Relaxed structures: ZrAuGe2

In ZrAuGe2, one Au atom in 8 was replaced by Ga, Cd or Hg. All runs used one cell of 32 atoms, in which the atoms and the lattice relaxed.

ZrAuGe2 (C2/m), relaxed in r2SCAN:
{"group": "C2/m", "cell": {"a": 5.534, "b": 5.535, "c": 9.859, "beta": 106.28}, "sites": [["Au", "4e", 0.25, 0.25, 0], ["Ge", "4h", 0, 0.2505, 0.5], ["Ge", "4i", 0.1042, 0.5, 0.2083], ["Zr", "4i", 0.1352, 0, 0.2698]]}

ZrAuGe2 (C2/m), relaxed in PBEsol:
{"group": "C2/m", "cell": {"a": 5.519, "b": 5.518, "c": 9.66, "beta": 106.6}, "sites": [["Au", "4e", 0.25, 0.25, 0], ["Ge", "4h", 0, 0.2502, 0.5], ["Ge", "4i", 0.1061, 0.5, 0.2122], ["Zr", "4i", 0.1337, 0, 0.2673]]}

Ga substituting for Au in ZrAuGe2 (C2/m), 1 in 8, relaxed in r2SCAN:
32
Lattice="-7.7395 0.0001 -0.0007 -0.0001 7.7641 -0.0014 1.9342 1.9427 -9.6175" pbc="T T T"
Au 0.086 5.904 -9.608
Au 0.088 9.627 -9.607
Ge -3.87 3.883 -7.684
Ge 0.001 3.882 -7.672
Ge -3.86 7.765 -7.604
Ge -0.008 7.766 -7.592
Zr -5.8 1.937 -6.987
Zr -1.939 1.957 -7.001
Zr -5.804 5.829 -6.993
Zr -1.934 5.807 -7.006
Ge -3.865 1.943 -4.804
Ge -0.006 1.943 -4.798
Ge -5.799 3.882 -4.821
Ge -1.94 3.882 -4.815
Ge -3.867 5.825 -4.811
Ge -0.007 5.824 -4.817
Ge -5.799 7.765 -4.803
Ge -1.939 7.764 -4.81
Zr -3.866 3.867 -2.618
Zr -0.006 3.888 -2.632
Zr -3.871 7.782 -2.614
Zr -0.002 7.76 -2.628
Ge -5.797 5.823 -2.029
Ge -1.945 5.824 -2.016
Ge -5.807 1.943 -1.946
Ge -1.936 1.942 -1.934
Au -3.87 1.941 -0.001
Au 0 1.941 0
Au -5.893 3.962 -0.013
Au -3.87 5.823 -0.001
Ga 0 5.823 -0.001
Au -5.892 7.685 -0.012

Ga substituting for Au in ZrAuGe2 (C2/m), 1 in 8, relaxed in PBEsol:
32
Lattice="-7.7338 -0.0004 -0.003 0.0004 7.7488 -0.0001 1.9299 1.9374 -9.3779" pbc="T T T"
Au 0.065 5.885 -9.367
Au 0.067 9.613 -9.364
Ge -3.874 3.874 -7.449
Ge 0.005 3.873 -7.437
Ge -3.859 7.749 -7.373
Ge -0.01 7.75 -7.36
Zr -1.939 1.953 -6.86
Zr -1.936 5.795 -6.866
Zr -5.796 1.929 -6.838
Zr -5.798 5.822 -6.844
Ge -3.864 1.937 -4.685
Ge -0.007 1.937 -4.678
Ge -5.797 3.874 -4.703
Ge -1.94 3.874 -4.696
Ge -3.863 5.811 -4.69
Ge -0.007 5.811 -4.701
Ge -5.796 7.749 -4.68
Ge -1.94 7.749 -4.691
Zr -3.865 3.858 -2.521
Zr -0.008 3.883 -2.543
Zr -0.006 7.739 -2.537
Zr -3.867 7.765 -2.515
Ge -5.793 5.81 -2.021
Ge -1.945 5.811 -2.008
Ge -5.808 1.938 -1.944
Ge -1.929 1.938 -1.932
Au -3.867 1.937 -0.002
Au 0 1.937 0
Au -5.87 3.948 -0.017
Au -3.867 5.811 -0.002
Ga 0 5.812 0
Au -5.869 7.675 -0.014

Cd substituting for Au in ZrAuGe2 (C2/m), 1 in 8, relaxed in r2SCAN:
32
Lattice="-7.8264 0.0009 -0.002 -0.001 7.7772 0.0009 1.9541 1.943 -9.5722" pbc="T T T"
Au 0.005 5.853 -9.557
Au 0.005 9.699 -9.559
Ge -3.92 3.887 -7.615
Ge 0.003 3.887 -7.604
Ge -3.892 7.778 -7.545
Ge -0.025 7.778 -7.536
Zr -5.867 1.945 -6.956
Zr -1.961 1.952 -6.977
Zr -5.868 5.834 -6.959
Zr -1.959 5.826 -6.98
Ge -3.912 1.947 -4.782
Ge -0.006 1.946 -4.784
Ge -5.867 3.886 -4.789
Ge -1.96 3.885 -4.792
Ge -3.913 5.834 -4.795
Ge -0.006 5.834 -4.796
Ge -5.868 7.776 -4.776
Ge -1.961 7.776 -4.778
Zr -3.912 3.88 -2.597
Zr -0.006 3.887 -2.618
Zr -3.915 7.784 -2.593
Zr -0.005 7.776 -2.614
Ge -5.876 1.946 -1.969
Ge -1.953 1.945 -1.959
Ge -5.849 5.832 -2.037
Ge -1.982 5.832 -2.028
Au -3.913 1.945 -0.001
Au 0 1.944 0
Au -5.878 3.91 -0.014
Au -3.914 5.833 0
Cd -0.001 5.833 0.001
Au -5.879 7.757 -0.016

Cd substituting for Au in ZrAuGe2 (C2/m), 1 in 8, relaxed in PBEsol:
32
Lattice="-7.8151 0.0007 -0.0015 -0.0008 7.7594 0.0013 1.9517 1.9381 -9.3386" pbc="T T T"
Au 0 5.836 -9.326
Au -0.001 9.679 -9.324
Ge -3.916 3.878 -7.387
Ge 0.007 3.878 -7.377
Ge -3.889 7.759 -7.324
Ge -0.021 7.759 -7.315
Zr -5.857 1.939 -6.809
Zr -1.958 1.948 -6.838
Zr -5.858 5.821 -6.812
Zr -1.957 5.811 -6.841
Ge -3.906 1.942 -4.664
Ge -0.004 1.94 -4.668
Ge -5.86 3.879 -4.671
Ge -1.958 3.877 -4.676
Ge -3.905 5.818 -4.674
Ge -0.005 5.819 -4.681
Ge -5.86 7.759 -4.657
Ge -1.96 7.759 -4.664
Zr -3.906 3.87 -2.502
Zr -0.007 3.879 -2.53
Zr -3.907 7.767 -2.497
Zr -0.007 7.757 -2.526
Ge -5.87 1.941 -1.963
Ge -1.947 1.94 -1.952
Ge -5.844 5.819 -2.023
Ge -1.976 5.819 -2.014
Au -3.908 1.94 0
Au 0 1.94 0
Au -5.864 3.899 -0.014
Au -3.908 5.82 0
Cd -0.001 5.82 0.001
Au -5.864 7.742 -0.012

Hg substituting for Au in ZrAuGe2 (C2/m), 1 in 8, relaxed in r2SCAN:
32
Lattice="-7.8332 0.0007 -0.0016 -0.0007 7.7951 0.0008 1.9563 1.9476 -9.5619" pbc="T T T"
Au -0.017 5.85 -9.542
Au -0.017 9.738 -9.541
Ge -3.931 3.897 -7.603
Ge 0.011 3.896 -7.588
Ge -3.888 7.795 -7.518
Ge -0.032 7.796 -7.505
Zr -1.966 1.963 -6.975
Zr -1.962 5.833 -6.978
Zr -5.872 5.854 -6.951
Zr -5.869 1.943 -6.949
Ge -3.917 1.953 -4.775
Ge -0.005 1.952 -4.779
Ge -5.872 3.894 -4.784
Ge -1.96 3.893 -4.788
Ge -3.917 5.846 -4.785
Ge -0.006 5.846 -4.794
Ge -5.872 7.795 -4.768
Ge -1.961 7.795 -4.777
Zr -3.911 3.883 -2.588
Zr -0.009 3.903 -2.614
Zr -3.916 7.808 -2.584
Zr -0.006 7.787 -2.611
Ge -5.846 5.845 -2.057
Ge -5.888 1.95 -1.976
Ge -1.946 1.949 -1.96
Ge -1.99 5.846 -2.044
Au -3.917 1.949 -0.001
Au 0 1.949 0
Au -5.861 3.903 -0.022
Au -3.917 5.847 0
Hg -0.001 5.846 0.001
Au -5.861 7.791 -0.02

Hg substituting for Au in ZrAuGe2 (C2/m), 1 in 8, relaxed in PBEsol:
32
Lattice="-7.8243 0.0007 -0.0009 -0.0007 7.7745 0.0012 1.9549 1.9421 -9.331" pbc="T T T"
Au -0.018 1.939 -9.316
Au -0.019 5.833 -9.318
Ge -3.926 3.887 -7.377
Ge 0.013 3.886 -7.365
Ge -3.883 7.774 -7.3
Ge -0.031 7.775 -7.29
Zr -5.863 1.937 -6.809
Zr -1.961 1.959 -6.834
Zr -5.864 5.839 -6.811
Zr -1.96 5.816 -6.836
Ge -3.911 1.946 -4.66
Ge -0.002 1.945 -4.662
Ge -5.868 3.885 -4.669
Ge -1.959 3.884 -4.671
Ge -3.91 5.829 -4.668
Ge -0.003 5.829 -4.677
Ge -5.867 7.775 -4.653
Ge -1.96 7.776 -4.662
Zr -3.909 3.871 -2.498
Zr -0.007 3.893 -2.522
Zr -3.911 7.788 -2.494
Zr -0.007 7.766 -2.519
Ge -5.882 1.944 -1.966
Ge -1.944 1.943 -1.954
Ge -5.84 5.83 -2.04
Ge -1.988 5.831 -2.03
Au -3.912 1.944 0
Au 0 1.944 0
Au -5.851 3.891 -0.015
Au -3.913 5.831 0
Hg 0 5.831 0.001
Au -5.851 7.772 -0.012
